Relaxed surfaces of SiFe3 (Fm-3m)

Miller indices refer to the conventional cell with roughly a = 5.6 Å. A slab's termination, or an adsorbate's site, needn't be the most stable one. Unless it was free, the lattice is the bulk crystal's, which may come from another functional.

A (110) slab with H added as an adsorbate (Fe24HSi8, net moment 50 μB), relaxed in RPBE with the first 16 atoms held:
33
Lattice="3.9932 5.6473 0 -3.9932 5.6473 0 0 0 20.1298" pbc="T T F"
Si 0 0 5.782
Fe 0 2.824 5.769
Fe -1.997 4.283 5.822
Fe 1.997 4.283 5.822
Si 0 5.647 5.782
Fe -1.997 7.012 5.822
Fe 1.997 7.012 5.822
Fe 0 8.471 5.769
Fe 0 1.428 7.774
Si -1.997 2.824 7.837
Si 1.997 2.824 7.837
Fe 0 4.22 7.774
Fe -1.997 5.647 7.844
Fe 1.997 5.647 7.844
Fe 0 7.075 7.774
Fe 0 9.867 7.774
Si 0 0 9.795
Fe 0 2.826 9.794
Si 0 5.648 9.794
Fe 0 8.469 9.794
Fe -1.999 4.254 9.855
Fe 1.999 4.254 9.855
Fe -1.999 7.041 9.854
Fe 1.999 7.041 9.854
Fe 0 1.44 11.802
Si -1.996 2.824 11.84
Si 1.996 2.824 11.84
Fe 0 4.156 11.827
Fe 0 7.141 11.829
Fe 0 9.853 11.803
Fe -1.973 5.648 11.886
Fe 1.973 5.648 11.886
H 0 5.649 12.776

A (110) slab with H added as an adsorbate (Fe24HSi8, net moment 50.1 μB), relaxed in RPBE with the first 16 atoms held:
33
Lattice="3.9932 5.6473 0 -3.9932 5.6473 0 0 0 20.1298" pbc="T T F"
Si 0 0 5.782
Fe 0 2.824 5.769
Fe -1.997 4.283 5.822
Fe 1.997 4.283 5.822
Si 0 5.647 5.782
Fe -1.997 7.012 5.822
Fe 1.997 7.012 5.822
Fe 0 8.471 5.769
Fe 0 1.428 7.774
Si -1.997 2.824 7.837
Si 1.997 2.824 7.837
Fe 0 4.22 7.774
Fe -1.997 5.647 7.844
Fe 1.997 5.647 7.844
Fe 0 7.075 7.774
Fe 0 9.867 7.774
Fe -0.002 2.816 9.797
Fe -1.995 4.253 9.847
Fe 1.992 4.251 9.85
Si -0.004 5.647 9.804
Si 3.99 5.647 9.79
Fe -1.995 7.042 9.847
Fe 1.992 7.044 9.85
Fe -0.002 8.478 9.797
Fe -0.016 1.471 11.841
Si 1.984 2.818 11.834
Fe -0.011 4.192 11.812
Fe -0.011 7.102 11.812
Si 1.984 8.476 11.834
Fe -0.016 9.824 11.841
Fe -2.018 5.647 11.874
Fe 1.975 5.647 11.866
H -3.668 5.647 12.793

A (110) slab with OH added as an adsorbate (Fe24HOSi8, net moment 50.5 μB), relaxed in RPBE with the first 16 atoms held:
34
Lattice="3.9932 5.6473 0 -3.9932 5.6473 0 0 0 20.1298" pbc="T T F"
Si 0 0 5.782
Fe 0 2.824 5.769
Fe -1.997 4.283 5.822
Fe 1.997 4.283 5.822
Si 0 5.647 5.782
Fe -1.997 7.012 5.822
Fe 1.997 7.012 5.822
Fe 0 8.471 5.769
Fe 0 1.428 7.774
Si -1.997 2.824 7.837
Si 1.997 2.824 7.837
Fe 0 4.22 7.774
Fe -1.997 5.647 7.844
Fe 1.997 5.647 7.844
Fe 0 7.075 7.774
Fe 0 9.867 7.774
Si 0.001 0 9.81
Fe 0.001 2.823 9.797
Si 0.002 5.647 9.773
Fe 0.001 8.472 9.797
Fe -2 4.261 9.85
Fe 2.003 4.261 9.851
Fe -2 7.033 9.85
Fe 2.003 7.034 9.851
Si -1.99 2.825 11.807
Fe 0.006 4.233 11.791
Fe 0.006 7.062 11.791
Si -1.99 8.469 11.807
Fe 0.007 1.582 11.887
Fe -1.996 5.647 11.881
Fe 2.009 5.647 11.884
Fe 0.007 9.713 11.887
O 3.971 5.647 13.167
H 3.97 5.647 14.138
